Crystal record: Li2RaSiS4 (I-42m)

The starting structure is a guess, made by putting other elements into another crystal's structure, with its cell estimated from like compounds, by learned potentials and a fit to DFT's volumes.

How was it computed?
We optimised the atoms and lattice with plane-wave r2SCAN in our DFT code, keeping the symmetry. We then ran the hybrid HSE06 (VASP) on the result. For comparison we relaxed it with PBEsol (our DFT code).

Computing times, on virtual CPUs of a shared AMD EPYC server
Method | k-points | One run
r2SCAN (our DFT code) | 5×5×5 | 42 s on 1 CPU
PBEsol (our DFT code) | 5×5×5 | 28 s on 1 CPU
r2SCAN+D4 (our DFT code) | 5×5×5 | 23 s on 1 CPU
TASK (VASP) | 5×5×5 | not given
HISS (our DFT code) | 3×3×3 | 70 s on 1 CPU
HSE06 (VASP) | 3×3×3 | not given
One run is the wall time to compute the 8-atom cell from scratch, at fixed geometry with those k-points, plus any analysis of its bands, orbitals and charges, which differs between methods.

Spin-orbit coupling is left out of the properties listed below, though the crystal holds Ra. The formation energy's elemental references include the S8 molecule.

Where are the atoms?
data_Li2RaSiS4
_symmetry_space_group_name_H-M 'I-42m'
_symmetry_Int_Tables_number 121
_cell_length_a 6.659
_cell_length_b 6.659
_cell_length_c 8.286
_cell_angle_alpha 90
_cell_angle_beta 90
_cell_angle_gamma 90
loop_
_atom_site_label
_atom_site_fract_x
_atom_site_fract_y
_atom_site_fract_z
Li1 0 0.5 0.25
Si1 0 0 0.5
S1 0.184 0.184 0.3494
Ra1 0 0 0

Ra has 8 S at 3.23 to 3.37 Å; Li has 4 S at 2.57 Å; Si has 4 S at 2.14 Å.

What is known of its stability?
At 0 K, r2SCAN finds no imaginary vibration at the zone centre.

What does the calculation predict?
Property | r2SCAN | HSE06 | PBEsol
Band gap (eV) | 3.25 | 3.85 | 2.63
Formation energy (eV/atom) | −1.575 | n/a | −1.397
Volume per atom (Å³) | 22.96 | n/a | 22.18
Mean static permittivity | 8.6 | n/a | 9.0
Bulk modulus (GPa) | n/a | n/a | 44
Harmonic-mean electron mass (m_e) | 0.452 | n/a | 0.441

In r2SCAN the gap is direct; the valence edge is mainly S p.